Relaxed structures from a DFT study of these cases:
- a single Ir adatom on bare RuO2(110)
- a 2-atom Ir cluster on bare RuO2(110)
- a 3-atom Ir cluster on bare RuO2(110)
- a 4-atom Ir cluster on bare RuO2(110)
- a 5-atom Ir cluster on bare RuO2(110)
- a 6-atom Ir cluster on bare RuO2(110)

They can include metastable forms and reference structures, such as a clean host or a free molecule. Learned potentials proposed many of the starting structures, and made any amorphous part.

A slab (Ir3O72Ru36, net moment 5.7 μB), relaxed in RPBE with the first 36 atoms held:
111
Lattice="11.253 0 0 -4.1649 10.4539 0 0 0 27.3" pbc="T T F"
O 0 0 2
O 8.684 1.742 2
O 6.114 3.484 2
O 3.544 5.227 2
O 0.975 6.969 2
O -1.595 8.711 2
O 2.367 0.725 3.229
Ru 4.342 0.871 3.229
Ru 9.968 0.871 3.229
O 6.316 1.017 3.229
O -0.202 2.467 3.229
Ru 1.772 2.613 3.229
Ru 7.399 2.613 3.229
O 3.747 2.759 3.229
O 8.481 4.21 3.229
Ru -0.797 4.356 3.229
Ru 4.829 4.356 3.229
O 1.177 4.502 3.229
O 5.912 5.952 3.229
Ru 2.259 6.098 3.229
Ru 7.886 6.098 3.229
O -1.393 6.244 3.229
O 3.342 7.694 3.229
Ru -0.31 7.84 3.229
Ru 5.316 7.84 3.229
O 7.291 7.986 3.229
O 0.772 9.437 3.229
Ru -2.88 9.582 3.229
Ru 2.747 9.582 3.229
O 4.721 9.728 3.229
O 0 0 4.457
O 8.684 1.742 4.457
O 6.114 3.484 4.457
O 3.544 5.227 4.457
O 0.975 6.969 4.457
O -1.595 8.711 4.457
O 4.343 0.866 5.144
O 7.885 6.103 5.144
O 5.314 7.84 5.145
O 2.749 9.583 5.145
O 1.774 2.62 5.15
O -0.799 4.349 5.15
Ru 5.628 0 6.383
O 1.967 0.142 6.442
O 6.712 1.603 6.448
Ru 3.051 1.746 6.394
O -0.597 1.882 6.446
O 4.141 3.342 6.446
Ru 0.488 3.485 6.403
O 8.087 3.627 6.448
O 1.572 5.087 6.444
Ru -2.076 5.223 6.394
O 5.516 5.366 6.448
O -0.992 6.827 6.442
Ru 6.6 6.968 6.383
O 2.948 7.107 6.446
O 7.687 8.57 6.43
Ru 4.032 8.711 6.397
O 0.377 8.853 6.43
O 5.116 10.316 6.446
Ru 8.684 1.745 6.473
Ru 6.114 3.485 6.488
Ru 3.544 5.223 6.471
Ru 0.976 6.97 6.472
Ru -1.595 8.711 6.467
Ru 7.087 10.453 6.473
O 4.343 0.867 7.643
O 7.886 6.102 7.644
O 1.768 2.599 7.671
O -0.792 4.372 7.671
O 5.317 7.847 7.657
O 2.747 9.576 7.657
O 8.688 1.753 8.438
O 3.538 5.216 8.436
O 0.975 7.008 8.442
O -1.595 8.711 8.429
O 7.09 10.414 8.443
O 6.113 3.485 8.478
Ru 4.384 0.859 9.538
Ru 7.844 6.108 9.54
Ru 1.819 2.571 9.633
Ru -0.845 4.395 9.634
Ru 5.319 7.837 9.558
Ru 2.745 9.586 9.558
O 2.418 0.739 9.749
Ru 9.941 0.815 9.73
O -0.188 2.453 9.684
O 3.78 2.7 9.68
O 8.448 4.268 9.681
O 1.163 4.515 9.69
Ru 2.289 6.154 9.728
O 3.371 7.718 9.701
O 4.694 9.705 9.702
O 6.35 1 9.763
Ru 7.423 2.635 9.794
Ru 4.801 4.335 9.794
O 5.877 5.968 9.764
O -1.443 6.228 9.751
Ru -0.333 7.851 9.798
O 7.275 7.963 9.759
O 0.789 9.458 9.757
Ru -2.856 9.569 9.799
O 6.112 3.485 10.875
O 0.975 7.005 10.86
O 7.091 10.415 10.863
O -1.594 8.711 10.972
O 8.863 1.952 11.114
O 3.357 5.011 11.117
Ir -0.7 2.886 11.694
Ir 1.678 4.064 11.699
Ir 0.491 3.467 13.632

A slab (Ir4O72Ru36, net moment 2.5 μB), relaxed in PBEsol with the first 36 atoms held:
112
Lattice="11.253 0 0 -4.1649 10.4539 0 0 0 27.3" pbc="T T F"
O 0 0 2
O 8.684 1.742 2
O 6.114 3.484 2
O 3.544 5.227 2
O 0.975 6.969 2
O -1.595 8.711 2
O 2.367 0.725 3.229
Ru 4.342 0.871 3.229
Ru 9.968 0.871 3.229
O 6.316 1.017 3.229
O -0.202 2.467 3.229
Ru 1.772 2.613 3.229
Ru 7.399 2.613 3.229
O 3.747 2.759 3.229
O 8.481 4.21 3.229
Ru -0.797 4.356 3.229
Ru 4.829 4.356 3.229
O 1.177 4.502 3.229
O 5.912 5.952 3.229
Ru 2.259 6.098 3.229
Ru 7.886 6.098 3.229
O -1.393 6.244 3.229
O 3.342 7.694 3.229
Ru -0.31 7.84 3.229
Ru 5.316 7.84 3.229
O 7.291 7.986 3.229
O 0.772 9.437 3.229
Ru -2.88 9.582 3.229
Ru 2.747 9.582 3.229
O 4.721 9.728 3.229
O 0 0 4.457
O 8.684 1.742 4.457
O 6.114 3.484 4.457
O 3.544 5.227 4.457
O 0.975 6.969 4.457
O -1.595 8.711 4.457
O 4.359 0.858 5.106
O 1.778 2.614 5.111
O -0.803 4.355 5.111
O 7.869 6.111 5.106
O 5.308 7.845 5.111
O 2.755 9.577 5.111
Ru 3.066 1.738 6.307
Ru 0.487 3.484 6.314
Ru 9.162 5.231 6.307
Ru 6.589 6.978 6.318
Ru 4.032 8.711 6.331
Ru 1.474 10.444 6.318
Ru 11.25 0.003 6.401
O 1.967 0.138 6.374
O 6.716 1.605 6.377
Ru 8.686 1.74 6.393
O -0.599 1.883 6.366
O 4.145 3.347 6.374
Ru 6.114 3.484 6.402
O 8.083 3.622 6.374
O 1.574 5.086 6.366
Ru 3.542 5.229 6.393
O 5.512 5.364 6.376
O -0.992 6.831 6.374
Ru 0.978 6.966 6.401
O 2.944 7.107 6.379
O 7.688 8.578 6.375
Ru -1.595 8.711 6.39
O 0.375 8.845 6.375
O 5.119 10.315 6.378
O 4.353 0.862 7.515
O 1.805 2.581 7.526
O -0.83 4.388 7.525
O 7.875 6.107 7.515
O 5.306 7.848 7.563
O 2.757 9.575 7.563
O 8.662 1.726 8.323
O 6.114 3.485 8.339
O 3.565 5.243 8.323
O 0.987 6.994 8.335
O -1.595 8.711 8.321
O 7.077 10.429 8.335
O -0.214 2.479 9.172
O 1.188 4.49 9.174
Ru 4.37 0.85 9.376
Ru 1.744 2.608 9.446
Ru -0.769 4.361 9.445
Ru 7.858 6.119 9.376
Ru 5.29 7.859 9.436
Ru 2.773 9.564 9.436
O 2.418 0.733 9.516
O 3.756 2.698 9.523
O 8.472 4.271 9.523
O -1.443 6.236 9.516
Ru 9.967 0.911 9.555
O 6.333 0.981 9.575
Ru 7.41 2.636 9.602
Ru 4.818 4.333 9.602
O 5.895 5.988 9.574
Ru 2.261 6.058 9.555
O 3.333 7.673 9.645
Ru -0.334 7.84 9.587
O 7.254 7.978 9.566
O 0.809 9.445 9.567
Ru -2.856 9.582 9.587
O 4.73 9.749 9.645
O 6.114 3.485 10.671
O -1.595 8.711 10.673
O 0.212 0.137 10.868
O 8.845 2.034 10.859
O 3.384 4.935 10.859
O 0.763 6.832 10.869
Ir 0.585 1.817 11.741
Ir 0.391 5.154 11.744
Ir -1.171 3.376 11.767
Ir 2.148 3.595 11.769

A slab (Ir4O72Ru36, net moment 2.5 μB), relaxed in PBEsol with the first 36 atoms held:
112
Lattice="11.253 0 0 -4.1649 10.4539 0 0 0 27.3" pbc="T T F"
O 0 0 2
O 8.684 1.742 2
O 6.114 3.484 2
O 3.544 5.227 2
O 0.975 6.969 2
O -1.595 8.711 2
O 2.367 0.725 3.229
Ru 4.342 0.871 3.229
Ru 9.968 0.871 3.229
O 6.316 1.017 3.229
O -0.202 2.467 3.229
Ru 1.772 2.613 3.229
Ru 7.399 2.613 3.229
O 3.747 2.759 3.229
O 8.481 4.21 3.229
Ru -0.797 4.356 3.229
Ru 4.829 4.356 3.229
O 1.177 4.502 3.229
O 5.912 5.952 3.229
Ru 2.259 6.098 3.229
Ru 7.886 6.098 3.229
O -1.393 6.244 3.229
O 3.342 7.694 3.229
Ru -0.31 7.84 3.229
Ru 5.316 7.84 3.229
O 7.291 7.986 3.229
O 0.772 9.437 3.229
Ru -2.88 9.582 3.229
Ru 2.747 9.582 3.229
O 4.721 9.728 3.229
O 0 0 4.457
O 8.684 1.742 4.457
O 6.114 3.484 4.457
O 3.544 5.227 4.457
O 0.975 6.969 4.457
O -1.595 8.711 4.457
O 4.333 0.872 5.109
O 1.757 2.625 5.106
O -0.799 4.362 5.112
O 7.894 6.098 5.112
O 5.335 7.829 5.105
O 2.748 9.576 5.107
Ru 3.047 1.745 6.31
Ru 0.482 3.494 6.319
Ru -2.081 5.227 6.332
Ru 6.615 6.967 6.318
Ru 4.038 8.702 6.303
Ru 1.457 10.448 6.307
Ru 11.247 0.005 6.41
O 1.965 0.139 6.383
O 6.712 1.6 6.364
Ru 8.685 1.739 6.384
O -0.599 1.883 6.367
O 4.147 3.343 6.366
Ru 6.113 3.485 6.383
O 8.084 3.621 6.372
O 1.581 5.09 6.38
Ru 3.549 5.224 6.407
O 5.515 5.368 6.366
O -0.993 6.833 6.383
Ru 0.977 6.967 6.4
O 2.946 7.104 6.378
O 7.688 8.58 6.384
Ru -1.597 8.713 6.403
O 0.372 8.847 6.372
O 5.115 10.315 6.364
O 4.314 0.893 7.521
O 1.766 2.626 7.532
O 5.331 7.84 7.526
O 2.777 9.565 7.511
O -0.8 4.368 7.561
O 7.9 6.099 7.56
O 8.727 1.747 8.3
O 6.106 3.534 8.299
O 3.567 5.194 8.346
O 0.985 6.924 8.328
O -1.639 8.707 8.334
O 11.212 0.016 8.353
O 6.335 1.039 9.216
O 0.769 9.428 9.187
Ru 4.318 0.854 9.45
Ru 1.735 2.636 9.4
Ru -0.787 4.378 9.432
Ru 7.908 6.116 9.433
Ru 5.354 7.815 9.393
Ru 2.742 9.544 9.434
O 2.345 0.78 9.526
Ru 7.452 2.694 9.518
O 3.4 7.689 9.51
Ru -0.288 7.867 9.539
Ru 9.89 0.852 9.641
O -0.234 2.505 9.629
O 3.694 2.718 9.583
O 8.511 4.25 9.564
Ru 4.839 4.29 9.633
O 1.161 4.506 9.61
O 5.96 5.942 9.616
Ru 2.301 6.093 9.601
O -1.376 6.265 9.621
O 7.304 7.973 9.607
Ru -2.901 9.625 9.606
O 4.703 9.659 9.571
O 11.215 0.01 10.68
O 3.57 5.207 10.675
O 8.391 1.562 10.817
O 6.068 3.226 10.778
O -1.398 9.004 10.838
O 1.178 7.247 10.852
Ir 6.28 0.865 11.256
Ir 1.837 8.845 11.752
Ir -0.146 10.201 11.757
Ir 5.715 0.142 13.517

A slab (Ir4O72Ru36, net moment 3.2 μB), relaxed in PBEsol with the first 36 atoms held:
112
Lattice="11.253 0 0 -4.1649 10.4539 0 0 0 27.3" pbc="T T F"
O 0 0 2
O 8.684 1.742 2
O 6.114 3.484 2
O 3.544 5.227 2
O 0.975 6.969 2
O -1.595 8.711 2
O 2.367 0.725 3.229
Ru 4.342 0.871 3.229
Ru 9.968 0.871 3.229
O 6.316 1.017 3.229
O -0.202 2.467 3.229
Ru 1.772 2.613 3.229
Ru 7.399 2.613 3.229
O 3.747 2.759 3.229
O 8.481 4.21 3.229
Ru -0.797 4.356 3.229
Ru 4.829 4.356 3.229
O 1.177 4.502 3.229
O 5.912 5.952 3.229
Ru 2.259 6.098 3.229
Ru 7.886 6.098 3.229
O -1.393 6.244 3.229
O 3.342 7.694 3.229
Ru -0.31 7.84 3.229
Ru 5.316 7.84 3.229
O 7.291 7.986 3.229
O 0.772 9.437 3.229
Ru -2.88 9.582 3.229
Ru 2.747 9.582 3.229
O 4.721 9.728 3.229
O 0 0 4.457
O 8.684 1.742 4.457
O 6.114 3.484 4.457
O 3.544 5.227 4.457
O 0.975 6.969 4.457
O -1.595 8.711 4.457
O 4.36 0.857 5.104
O 1.778 2.615 5.108
O -0.803 4.354 5.108
O 7.868 6.112 5.104
O 5.307 7.845 5.11
O 2.756 9.577 5.11
Ru 3.067 1.736 6.304
Ru 0.488 3.485 6.308
Ru 9.161 5.232 6.303
Ru 6.588 6.978 6.316
Ru 4.032 8.711 6.329
Ru 1.475 10.445 6.315
Ru 11.25 0.003 6.407
O 1.967 0.138 6.371
O 6.718 1.606 6.377
Ru 8.687 1.74 6.396
O -0.598 1.883 6.362
O 4.146 3.347 6.37
Ru 6.114 3.484 6.405
O 8.082 3.622 6.369
O 1.573 5.085 6.362
Ru 3.541 5.228 6.396
O 5.51 5.363 6.377
O -0.992 6.831 6.371
Ru 0.978 6.965 6.407
O 2.945 7.107 6.38
O 7.688 8.579 6.375
Ru -1.595 8.711 6.392
O 0.375 8.844 6.376
O 5.119 10.316 6.379
O 4.353 0.861 7.511
O 1.808 2.58 7.519
O -0.833 4.389 7.519
O 7.875 6.108 7.511
O 5.305 7.848 7.559
O 2.758 9.574 7.559
O 8.665 1.73 8.326
O 6.114 3.485 8.337
O 3.563 5.24 8.326
O 0.985 6.99 8.339
O -1.595 8.711 8.317
O 7.078 10.433 8.339
O -0.212 2.485 9.159
O 1.187 4.484 9.16
Ru 4.373 0.847 9.373
Ru 1.746 2.604 9.439
Ru -0.771 4.365 9.439
Ru 7.855 6.122 9.373
Ru 5.279 7.867 9.436
Ru 2.784 9.556 9.436
O 2.421 0.73 9.513
O 3.761 2.694 9.52
O 8.467 4.275 9.52
O -1.446 6.239 9.513
Ru 9.97 0.921 9.562
O 6.335 0.974 9.57
Ru 7.41 2.635 9.602
Ru 4.818 4.333 9.602
Ru 2.258 6.048 9.562
O 5.893 5.996 9.571
Ru -0.336 7.842 9.585
O 7.248 7.976 9.56
O 0.815 9.447 9.56
Ru -2.854 9.581 9.585
O 3.326 7.659 9.658
O 4.738 9.763 9.658
O 6.114 3.485 10.667
O -1.595 8.711 10.674
O 0.219 0.126 10.869
O 8.843 2.046 10.86
O 3.385 4.923 10.86
O 0.756 6.843 10.87
Ir 0.573 1.811 11.725
Ir 0.403 5.159 11.727
Ir -1.168 3.4 11.755
Ir 2.144 3.57 11.756

A slab (Ir4O72Ru36, net moment 3.6 μB), relaxed in PBEsol with the first 36 atoms held:
112
Lattice="11.253 0 0 -4.1649 10.4539 0 0 0 27.3" pbc="T T F"
O 0 0 2
O 8.684 1.742 2
O 6.114 3.484 2
O 3.544 5.227 2
O 0.975 6.969 2
O -1.595 8.711 2
O 2.367 0.725 3.229
Ru 4.342 0.871 3.229
Ru 9.968 0.871 3.229
O 6.316 1.017 3.229
O -0.202 2.467 3.229
Ru 1.772 2.613 3.229
Ru 7.399 2.613 3.229
O 3.747 2.759 3.229
O 8.481 4.21 3.229
Ru -0.797 4.356 3.229
Ru 4.829 4.356 3.229
O 1.177 4.502 3.229
O 5.912 5.952 3.229
Ru 2.259 6.098 3.229
Ru 7.886 6.098 3.229
O -1.393 6.244 3.229
O 3.342 7.694 3.229
Ru -0.31 7.84 3.229
Ru 5.316 7.84 3.229
O 7.291 7.986 3.229
O 0.772 9.437 3.229
Ru -2.88 9.582 3.229
Ru 2.747 9.582 3.229
O 4.721 9.728 3.229
O 0 0 4.457
O 8.684 1.742 4.457
O 6.114 3.484 4.457
O 3.544 5.227 4.457
O 0.975 6.969 4.457
O -1.595 8.711 4.457
O 4.345 0.861 5.109
O 1.779 2.594 5.103
O -0.805 4.347 5.106
O 7.87 6.089 5.11
O 5.304 7.842 5.108
O 2.741 9.578 5.11
Ru 3.064 1.733 6.309
Ru 0.483 3.477 6.302
O 1.566 5.08 6.349
Ru 9.161 5.219 6.313
Ru 6.596 6.964 6.314
Ru 4.023 8.709 6.316
Ru 1.46 10.445 6.325
O 1.966 0.129 6.379
O 6.707 1.599 6.372
Ru 8.677 1.734 6.396
O -0.607 1.875 6.382
O 4.14 3.345 6.375
Ru 6.108 3.479 6.409
O 8.079 3.615 6.382
Ru 3.532 5.223 6.41
O 5.505 5.359 6.394
O -1.001 6.821 6.353
Ru 0.968 6.956 6.391
O 2.937 7.101 6.383
O 7.69 8.566 6.36
Ru -1.594 8.701 6.395
O 0.374 8.837 6.383
O 5.115 10.308 6.359
Ru 7.085 10.445 6.397
O 4.35 0.859 7.549
O 1.78 2.611 7.503
O -0.766 4.366 7.527
O 7.878 6.125 7.526
O 5.309 7.844 7.531
O 2.742 9.585 7.551
O 8.657 1.66 8.316
O 6.054 3.454 8.341
O 0.94 6.92 8.311
O -1.603 8.701 8.318
O 7.071 10.366 8.32
O 3.471 5.204 8.352
O 8.46 4.157 9.205
Ru 4.344 0.837 9.425
O -0.177 2.401 9.442
Ru 1.78 2.551 9.362
Ru 5.244 7.815 9.402
Ru 2.723 9.559 9.418
O 2.382 0.702 9.532
Ru 7.398 2.587 9.531
Ru -0.831 4.237 9.452
O 5.841 5.969 9.488
Ru 7.819 6.05 9.456
O -1.44 6.198 9.545
Ru 9.968 0.813 9.582
O 6.304 0.995 9.62
O 3.739 2.698 9.599
O 1.139 4.379 9.569
Ru 4.773 4.363 9.602
Ru 2.147 6.039 9.645
O 3.276 7.687 9.601
Ru -0.294 7.847 9.577
O 7.213 7.909 9.611
O 0.786 9.43 9.561
Ru -2.91 9.524 9.601
O 4.671 9.685 9.617
O 3.48 5.208 10.675
O -1.597 8.7 10.661
O -4.153 10.438 10.683
O 6.294 3.752 10.83
O 8.856 1.917 10.857
O 0.689 6.668 10.95
Ir -1.003 5.789 11.514
Ir 7.639 4.88 11.685
Ir 9.546 3.422 11.811
Ir -2.045 5.293 13.539

A slab (Ir4O72Ru36, net moment 3.8 μB), relaxed in PBEsol with the first 36 atoms held:
112
Lattice="11.253 0 0 -4.1649 10.4539 0 0 0 27.3" pbc="T T F"
O 0 0 2
O 8.684 1.742 2
O 6.114 3.484 2
O 3.544 5.227 2
O 0.975 6.969 2
O -1.595 8.711 2
O 2.367 0.725 3.229
Ru 4.342 0.871 3.229
Ru 9.968 0.871 3.229
O 6.316 1.017 3.229
O -0.202 2.467 3.229
Ru 1.772 2.613 3.229
Ru 7.399 2.613 3.229
O 3.747 2.759 3.229
O 8.481 4.21 3.229
Ru -0.797 4.356 3.229
Ru 4.829 4.356 3.229
O 1.177 4.502 3.229
O 5.912 5.952 3.229
Ru 2.259 6.098 3.229
Ru 7.886 6.098 3.229
O -1.393 6.244 3.229
O 3.342 7.694 3.229
Ru -0.31 7.84 3.229
Ru 5.316 7.84 3.229
O 7.291 7.986 3.229
O 0.772 9.437 3.229
Ru -2.88 9.582 3.229
Ru 2.747 9.582 3.229
O 4.721 9.728 3.229
O 0 0 4.457
O 8.684 1.742 4.457
O 6.114 3.484 4.457
O 3.544 5.227 4.457
O 0.975 6.969 4.457
O -1.595 8.711 4.457
O 4.333 0.869 5.109
O 1.771 2.606 5.11
O -0.791 4.345 5.107
O 7.882 6.083 5.111
O 5.314 7.834 5.114
O 2.731 9.581 5.108
Ru 5.616 0 6.314
Ru 3.053 1.738 6.324
Ru 0.491 3.477 6.316
Ru 9.168 5.219 6.312
Ru 6.598 6.958 6.32
Ru 4.03 8.707 6.315
O 1.962 0.134 6.38
O 6.713 1.598 6.367
Ru 8.683 1.732 6.402
O -0.603 1.874 6.381
O 4.141 3.341 6.371
Ru 6.11 3.478 6.398
O 8.08 3.614 6.384
O 1.571 5.085 6.362
Ru 3.539 5.221 6.4
O 5.51 5.36 6.377
O -1.002 6.829 6.362
Ru 0.968 6.964 6.396
O 2.942 7.101 6.385
O 7.68 8.565 6.356
Ru -1.606 8.708 6.397
O 0.365 8.842 6.382
O 5.116 10.308 6.352
Ru 7.083 10.446 6.389
O 4.329 0.872 7.549
O 1.778 2.612 7.549
O -0.791 4.354 7.529
O 7.92 6.092 7.527
O 5.313 7.876 7.546
O 2.742 9.589 7.516
O 8.674 1.687 8.334
O 6.096 3.419 8.318
O 3.48 5.186 8.324
O 0.915 6.936 8.32
O -1.607 8.692 8.32
O 7.065 10.421 8.307
O 5.873 5.919 9.181
Ru 4.295 0.854 9.425
Ru 1.764 2.585 9.417
Ru -0.795 4.314 9.399
O 7.287 7.916 9.45
Ru 2.703 9.564 9.378
O 8.52 4.166 9.508
Ru 4.812 4.328 9.518
Ru 7.846 6.06 9.492
O 3.305 7.714 9.474
Ru 5.301 7.779 9.487
O 0.755 9.445 9.532
O 2.331 0.719 9.585
Ru 9.96 0.818 9.606
O 6.257 0.979 9.587
O -0.184 2.444 9.557
Ru 7.406 2.565 9.586
O 3.733 2.737 9.616
O 1.161 4.456 9.601
Ru 2.219 6.104 9.587
O -1.444 6.167 9.622
Ru -0.35 7.804 9.605
Ru -2.925 9.55 9.583
O 4.651 9.678 9.579
O -1.626 8.696 10.645
O 8.691 1.717 10.663
O 0.963 6.991 10.691
O 6.269 3.688 10.817
O 3.638 5.461 10.833
O 6.924 10.177 10.924
Ir 6.943 5.359 11.619
Ir 4.889 6.578 11.785
Ir 5.936 8.785 11.808
Ir 6.911 7.173 13.198

A slab (Ir4O72Ru36, net moment 3.5 μB), relaxed in r2SCAN+rVV10 with the first 36 atoms held:
112
Lattice="11.253 0 0 -4.1649 10.4539 0 0 0 27.3" pbc="T T F"
O 0 0 2
O 8.684 1.742 2
O 6.114 3.484 2
O 3.544 5.227 2
O 0.975 6.969 2
O -1.595 8.711 2
O 2.367 0.725 3.229
Ru 4.342 0.871 3.229
Ru 9.968 0.871 3.229
O 6.316 1.017 3.229
O -0.202 2.467 3.229
Ru 1.772 2.613 3.229
Ru 7.399 2.613 3.229
O 3.747 2.759 3.229
O 8.481 4.21 3.229
Ru -0.797 4.356 3.229
Ru 4.829 4.356 3.229
O 1.177 4.502 3.229
O 5.912 5.952 3.229
Ru 2.259 6.098 3.229
Ru 7.886 6.098 3.229
O -1.393 6.244 3.229
O 3.342 7.694 3.229
Ru -0.31 7.84 3.229
Ru 5.316 7.84 3.229
O 7.291 7.986 3.229
O 0.772 9.437 3.229
Ru -2.88 9.582 3.229
Ru 2.747 9.582 3.229
O 4.721 9.728 3.229
O 0 0 4.457
O 8.684 1.742 4.457
O 6.114 3.484 4.457
O 3.544 5.227 4.457
O 0.975 6.969 4.457
O -1.595 8.711 4.457
O 4.354 0.861 5.098
O 1.778 2.614 5.099
O -0.803 4.356 5.099
O 7.874 6.107 5.098
O 5.31 7.843 5.103
O 2.752 9.579 5.103
Ru 3.06 1.741 6.321
Ru 0.488 3.484 6.326
Ru 9.168 5.227 6.321
Ru 6.593 6.974 6.329
Ru 4.031 8.711 6.337
Ru 1.47 10.448 6.329
Ru 11.251 0.001 6.419
O 1.975 0.143 6.38
O 6.709 1.595 6.385
Ru 8.686 1.738 6.411
O -0.595 1.887 6.372
O 4.142 3.34 6.382
Ru 6.114 3.484 6.419
O 8.086 3.629 6.382
O 1.57 5.082 6.372
Ru 3.542 5.23 6.411
O 5.519 5.373 6.385
O -1 6.825 6.38
Ru 0.977 6.967 6.419
O 2.949 7.116 6.382
O 7.683 8.565 6.382
Ru -1.595 8.711 6.412
O 0.379 8.858 6.382
O 5.114 10.306 6.382
O 1.794 2.58 7.541
O -0.819 4.389 7.54
O 4.352 0.862 7.558
O 7.876 6.106 7.558
O 5.309 7.847 7.595
O 2.754 9.575 7.595
O 8.661 1.712 8.341
O 3.566 5.256 8.341
O 0.991 7 8.347
O 7.072 10.422 8.347
O 6.114 3.484 8.366
O -1.595 8.711 8.358
O -0.21 2.47 9.237
O 1.184 4.499 9.238
Ru 4.371 0.849 9.409
Ru 7.857 6.12 9.409
Ru 1.76 2.616 9.457
Ru -0.785 4.353 9.456
Ru 5.299 7.855 9.451
Ru 2.764 9.567 9.451
O 2.414 0.73 9.569
Ru 9.97 0.907 9.571
Ru 7.409 2.631 9.648
O 3.766 2.711 9.566
Ru 4.819 4.337 9.648
O 8.462 4.257 9.565
Ru 2.258 6.061 9.572
O -1.44 6.239 9.569
Ru -0.337 7.822 9.641
Ru -2.854 9.6 9.641
O 6.342 0.988 9.657
O 5.886 5.981 9.657
O 3.339 7.679 9.734
O 7.259 7.996 9.659
O 0.804 9.427 9.659
O 4.724 9.743 9.734
O 6.114 3.484 10.753
O -1.595 8.711 10.752
O 0.205 0.166 10.94
O 8.839 2.018 10.905
O 3.389 4.951 10.905
O 0.77 6.803 10.941
Ir -1.183 3.374 11.834
Ir 2.159 3.596 11.835
Ir 0.554 1.822 11.881
Ir 0.422 5.148 11.883

A slab (Ir4O72Ru36, net moment 3.6 μB), relaxed in RPBE with the first 36 atoms held:
112
Lattice="11.253 0 0 -4.1649 10.4539 0 0 0 27.3" pbc="T T F"
O 0 0 2
O 8.684 1.742 2
O 6.114 3.484 2
O 3.544 5.227 2
O 0.975 6.969 2
O -1.595 8.711 2
O 2.367 0.725 3.229
Ru 4.342 0.871 3.229
Ru 9.968 0.871 3.229
O 6.316 1.017 3.229
O -0.202 2.467 3.229
Ru 1.772 2.613 3.229
Ru 7.399 2.613 3.229
O 3.747 2.759 3.229
O 8.481 4.21 3.229
Ru -0.797 4.356 3.229
Ru 4.829 4.356 3.229
O 1.177 4.502 3.229
O 5.912 5.952 3.229
Ru 2.259 6.098 3.229
Ru 7.886 6.098 3.229
O -1.393 6.244 3.229
O 3.342 7.694 3.229
Ru -0.31 7.84 3.229
Ru 5.316 7.84 3.229
O 7.291 7.986 3.229
O 0.772 9.437 3.229
Ru -2.88 9.582 3.229
Ru 2.747 9.582 3.229
O 4.721 9.728 3.229
O 0 0 4.457
O 8.684 1.742 4.457
O 6.114 3.484 4.457
O 3.544 5.227 4.457
O 0.975 6.969 4.457
O -1.595 8.711 4.457
O 4.356 0.86 5.145
O 1.778 2.614 5.149
O -0.803 4.355 5.149
O 7.872 6.109 5.145
O 5.308 7.845 5.149
O 2.755 9.578 5.149
O 1.97 0.141 6.442
O 6.716 1.601 6.445
Ru 3.063 1.739 6.388
O -0.595 1.886 6.435
O 4.144 3.344 6.439
Ru 0.488 3.484 6.398
O 8.084 3.625 6.439
O 1.57 5.083 6.435
Ru 9.164 5.23 6.388
O 5.512 5.367 6.445
O -0.995 6.828 6.441
Ru 6.589 6.978 6.396
O 2.945 7.111 6.443
O 7.686 8.575 6.445
Ru 4.031 8.711 6.407
O 0.377 8.848 6.445
O 5.118 10.312 6.443
Ru 1.475 10.445 6.396
Ru -0.001 0.002 6.474
Ru 8.687 1.74 6.461
Ru 6.114 3.484 6.477
Ru 3.541 5.229 6.461
Ru 0.976 6.967 6.474
Ru -1.595 8.711 6.467
O 4.356 0.86 7.638
O 1.802 2.584 7.65
O -0.827 4.385 7.649
O 7.872 6.109 7.638
O 5.302 7.852 7.688
O 2.761 9.571 7.688
O 8.673 1.725 8.436
O 3.555 5.243 8.436
O -1.595 8.711 8.446
O 6.114 3.484 8.454
O 0.986 6.983 8.451
O 7.077 10.44 8.451
O -0.2 2.487 9.417
O 1.174 4.482 9.418
Ru 4.381 0.842 9.53
Ru 7.846 6.126 9.53
Ru 1.764 2.606 9.607
Ru -0.79 4.362 9.607
Ru 5.267 7.877 9.595
Ru 2.796 9.546 9.595
O 2.426 0.73 9.695
Ru 9.972 0.926 9.715
O 6.343 0.967 9.747
O 3.77 2.699 9.689
O 8.457 4.27 9.688
Ru 2.256 6.043 9.715
O 5.885 6.001 9.747
O -1.452 6.239 9.695
O 7.239 7.986 9.748
O 0.823 9.436 9.748
Ru 7.414 2.628 9.772
Ru 4.813 4.34 9.772
Ru -0.328 7.825 9.767
Ru -2.861 9.598 9.766
O 3.317 7.645 9.874
O 4.746 9.777 9.874
O 6.114 3.485 10.865
O -1.595 8.711 10.87
O 0.231 0.143 11.143
O 8.819 2.03 11.098
O 3.409 4.939 11.098
O 0.744 6.825 11.144
Ir 0.585 1.8 12.091
Ir -1.187 3.369 12.052
Ir 2.162 3.6 12.054
Ir 0.39 5.169 12.093
